Relaxed structures: R-3m TlBiTe2(0001) on C2/c NdNbO4(22-1)

6 cells of TlBiTe2(0001) on 2 of NdNbO4(22-1), with [1-100] along [102]; the film is strained by +0.4% and −2.7% in the plane and +1.7% along its normal. The learned potential PET-MAD placed the film on the substrate, for up to three pairs of terminations. DFT then relaxed up to 6 Å on each side of the interface, with the rest of the substrate held and the rest of the film rigid, and the same atoms of each slab alone.

The interface (18 Bi, 24 Nb, 24 Nd, 96 O, 36 Te and 18 Tl atoms), relaxed in r2SCAN+rVV10:
216
Lattice="-0.2422 7.7823 0 -13.4023 0 0 0 0 57.6" pbc="T T F"
O -11.521 7.749 7.064
O -4.819 7.749 7.064
O -13.018 2.543 7.97
O -6.317 2.543 7.97
O -8.593 0.501 8.128
O -1.891 0.501 8.128
O -8.849 3.832 8.266
O -2.148 3.832 8.266
Nb -10.875 0.107 8.748
Nb -4.173 0.107 8.748
Nb -7.949 2.19 8.683
Nb -1.248 2.19 8.683
Nd -11.201 3.94 8.748
Nd -4.5 3.94 8.748
Nd -7.946 6.121 8.803
Nd -1.245 6.121 8.803
O -10.275 6.185 9.165
O -3.574 6.185 9.165
O -10.45 1.916 9.447
O -3.749 1.916 9.447
O -12.84 7.513 9.493
O -6.139 7.513 9.493
O -13.174 4.502 10.06
O -6.473 4.502 10.06
O -7.724 1.916 10.514
O -1.023 1.916 10.514
O -10.648 4.378 11.116
O -3.947 4.378 11.116
O -8.352 6.453 11.087
O -1.651 6.453 11.087
O -10.599 -0.001 11.473
O -3.898 -0.001 11.473
Nd -13.056 0.303 11.799
Nd -6.354 0.303 11.799
Nb -10.064 6.097 11.759
Nb -3.363 6.097 11.759
Nd -9.704 2.23 11.886
Nd -3.003 2.23 11.886
Nb -12.981 4.203 11.897
Nb -6.28 4.203 11.897
O -12.171 2.528 12.333
O -5.47 2.528 12.333
O -7.998 3.943 12.514
O -1.297 3.943 12.514
O -12.377 5.896 12.501
O -5.676 5.896 12.501
O -8.312 0.722 13.238
O -1.611 0.722 13.238
O -9.845 5.878 13.593
O -3.144 5.878 13.593
O -10.159 2.716 14.238
O -3.458 2.716 14.238
O -12.45 0.647 14.258
O -5.749 0.647 14.258
O -12.705 4.1 14.488
O -6.004 4.1 14.488
Nb -11.89 2.395 14.813
Nb -5.189 2.395 14.813
Nd -8.449 4.345 14.909
Nd -1.748 4.345 14.909
Nd -11.778 6.293 14.962
Nd -5.077 6.293 14.962
Nb -8.095 0.461 15.058
Nb -1.394 0.461 15.058
O -7.523 6.538 15.383
O -0.821 6.538 15.383
O -9.826 0.14 15.633
O -3.125 0.14 15.633
O -7.535 2.209 15.613
O -0.834 2.209 15.613
O -10.382 4.761 16.277
O -3.681 4.761 16.277
O -11.673 2.134 16.633
O -4.972 2.134 16.633
O -7.819 4.686 17.298
O -1.118 4.686 17.298
O -12.229 6.755 17.278
O -5.528 6.755 17.278
O -7.831 0.357 17.528
O -1.13 0.357 17.528
Nd -10.277 0.602 17.949
Nd -3.576 0.602 17.949
Nb -7.259 6.434 17.853
Nb -0.557 6.434 17.853
Nd -6.905 2.55 18.001
Nd -0.204 2.55 18.001
Nb -10.165 4.5 18.098
Nb -3.464 4.5 18.098
O -9.35 2.795 18.423
O -2.649 2.795 18.423
O -11.896 4.179 18.672
O -5.195 4.179 18.672
O -9.605 6.248 18.652
O -2.904 6.248 18.652
O -12.21 1.017 19.317
O -5.509 1.017 19.317
O -7.042 6.173 19.673
O -0.341 6.173 19.673
O -7.339 2.962 20.343
O -0.639 2.955 20.349
O -9.651 0.97 20.361
O -2.948 0.977 20.377
O -9.898 4.369 20.576
O -3.188 4.376 20.584
Nb -9.061 2.69 20.952
Nb -2.36 2.695 20.973
Nd -12.355 4.645 20.987
Nd -5.639 4.653 20.994
Nb -11.967 0.762 21.124
Nb -5.249 0.766 21.128
Nd -8.987 6.575 21.059
Nd -2.295 6.581 21.092
O -11.423 6.846 21.394
O -4.712 6.845 21.38
O -6.985 0.409 21.73
O -11.424 2.499 21.742
O -4.707 2.517 21.744
O -0.291 0.404 21.76
O -7.633 4.959 22.296
O -0.948 4.968 22.311
O -8.886 2.359 22.788
O -2.175 2.369 22.809
O -11.634 4.94 23.31
O -9.427 7.138 23.349
O -4.924 4.968 23.376
O -2.755 7.144 23.442
O -11.708 0.68 23.713
O -5.03 0.687 23.654
Nd -7.375 0.788 23.968
Nd -0.645 0.791 24.012
Nb -11.161 6.702 24.012
Nd -10.869 2.945 24.064
Nd -4.159 2.945 24.076
Nb -7.436 4.689 24.133
Nb -4.492 6.744 24.105
Nb -0.753 4.698 24.152
O -6.52 3.043 24.513
O -13.234 3.054 24.535
O -13.481 6.382 24.681
O -6.794 6.393 24.665
O -9.081 4.33 24.803
O -2.407 4.378 24.832
O -10.787 6.635 25.715
O -4.249 6.851 25.848
Tl -2.232 0.546 27.076
Tl -6.348 0.549 27.205
Tl -10.958 0.861 27.206
Te -4.249 2.143 28.908
Te -8.686 2.185 29.047
Te -6.676 5.939 29.039
Te -2.182 6.005 28.989
Te -11.157 6.078 29.008
Te -13.266 2.197 29.058
Bi -13.371 7.325 30.704
Bi -8.906 7.319 30.715
Bi -4.428 7.28 30.701
Bi -11.008 3.378 30.875
Bi -2.037 3.358 30.949
Bi -6.541 3.376 30.976
Te -6.418 0.823 32.625
Te -2.003 0.842 32.63
Te -10.905 0.852 32.615
Te -8.766 4.746 32.603
Te -13.246 4.753 32.596
Te -4.302 4.787 32.618
Tl -13.111 2.175 34.792
Tl -8.644 2.175 34.792
Tl -4.176 2.175 34.792
Tl -10.999 6.066 34.792
Tl -6.531 6.066 34.792
Tl -2.064 6.066 34.792
Te -10.933 3.468 36.964
Te -6.466 3.468 36.964
Te -1.999 3.468 36.964
Te -13.288 7.359 36.964
Te -8.821 7.359 36.964
Te -4.353 7.359 36.964
Bi -10.838 0.877 38.762
Bi -6.37 0.877 38.762
Bi -1.903 0.877 38.762
Bi -13.193 4.768 38.762
Bi -8.725 4.768 38.762
Bi -4.258 4.768 38.762
Te -13.097 2.178 40.559
Te -8.629 2.178 40.559
Te -4.162 2.178 40.559
Te -10.984 6.069 40.559
Te -6.517 6.069 40.559
Te -2.049 6.069 40.559
Tl -10.918 3.472 42.73
Tl -6.451 3.472 42.73
Tl -1.983 3.472 42.73
Tl -13.273 7.363 42.73
Tl -8.805 7.363 42.73
Tl -4.338 7.363 42.73
Te -10.853 0.874 44.903
Te -6.385 0.874 44.903
Te -1.918 0.874 44.903
Te -13.208 4.765 44.903
Te -8.74 4.765 44.903
Te -4.273 4.765 44.903
Bi -10.992 6.082 46.622
Bi -6.524 6.082 46.622
Bi -2.057 6.082 46.622
Bi -13.093 2.2 46.802
Bi -8.626 2.2 46.802
Bi -4.159 2.2 46.802
Te -10.864 3.502 48.527
Te -6.397 3.502 48.527
Te -1.929 3.502 48.527
Te -13.233 7.356 48.515
Te -8.766 7.356 48.515
Te -4.299 7.356 48.515
Tl -10.76 0.912 50.422
Tl -6.292 0.912 50.422
Tl -1.825 0.912 50.422

The strained slab of R-3m TlBiTe2(0001) alone (18 Bi, 36 Te and 18 Tl atoms), relaxed in r2SCAN+rVV10:
72
Lattice="-0.2422 7.7823 0 -13.4023 0 0 0 0 38.4" pbc="T T F"
Tl -10.987 0.826 7.594
Tl -6.519 0.826 7.594
Tl -2.052 0.826 7.594
Te -11.136 6.004 9.45
Te -6.669 6.004 9.45
Te -2.201 6.004 9.45
Te -13.227 2.195 9.463
Te -8.76 2.195 9.463
Te -4.292 2.195 9.463
Bi -13.372 7.333 11.141
Bi -8.905 7.333 11.141
Bi -4.438 7.333 11.141
Bi -11.005 3.427 11.37
Bi -6.537 3.427 11.37
Bi -2.07 3.427 11.37
Te -13.253 4.769 13.042
Te -8.786 4.769 13.042
Te -4.319 4.769 13.042
Te -10.913 0.841 13.051
Te -6.445 0.841 13.051
Te -1.978 0.841 13.051
Tl -13.117 2.17 15.241
Tl -8.65 2.17 15.241
Tl -4.183 2.17 15.241
Tl -11.005 6.061 15.241
Tl -6.537 6.061 15.241
Tl -2.07 6.061 15.241
Te -10.939 3.464 17.413
Te -6.472 3.464 17.413
Te -2.005 3.464 17.413
Te -13.294 7.355 17.413
Te -8.827 7.355 17.413
Te -4.359 7.355 17.413
Bi -10.844 0.873 19.21
Bi -6.376 0.873 19.21
Bi -1.909 0.873 19.21
Bi -13.199 4.764 19.21
Bi -8.731 4.764 19.21
Bi -4.264 4.764 19.21
Te -13.103 2.174 21.008
Te -8.635 2.174 21.008
Te -4.168 2.174 21.008
Te -10.99 6.065 21.008
Te -6.523 6.065 21.008
Te -2.055 6.065 21.008
Tl -10.924 3.467 23.179
Tl -6.457 3.467 23.179
Tl -1.989 3.467 23.179
Tl -13.279 7.358 23.179
Tl -8.811 7.358 23.179
Tl -4.344 7.358 23.179
Te -10.859 0.87 25.352
Te -6.391 0.87 25.352
Te -1.924 0.87 25.352
Te -13.213 4.761 25.352
Te -8.746 4.761 25.352
Te -4.279 4.761 25.352
Bi -10.998 6.078 27.071
Bi -6.53 6.078 27.071
Bi -2.063 6.078 27.071
Bi -13.099 2.196 27.251
Bi -8.632 2.196 27.251
Bi -4.165 2.196 27.251
Te -10.87 3.497 28.976
Te -6.403 3.497 28.976
Te -1.935 3.497 28.976
Te -13.239 7.351 28.964
Te -8.772 7.351 28.964
Te -4.305 7.351 28.964
Tl -10.766 0.908 30.871
Tl -6.298 0.908 30.871
Tl -1.831 0.908 30.871
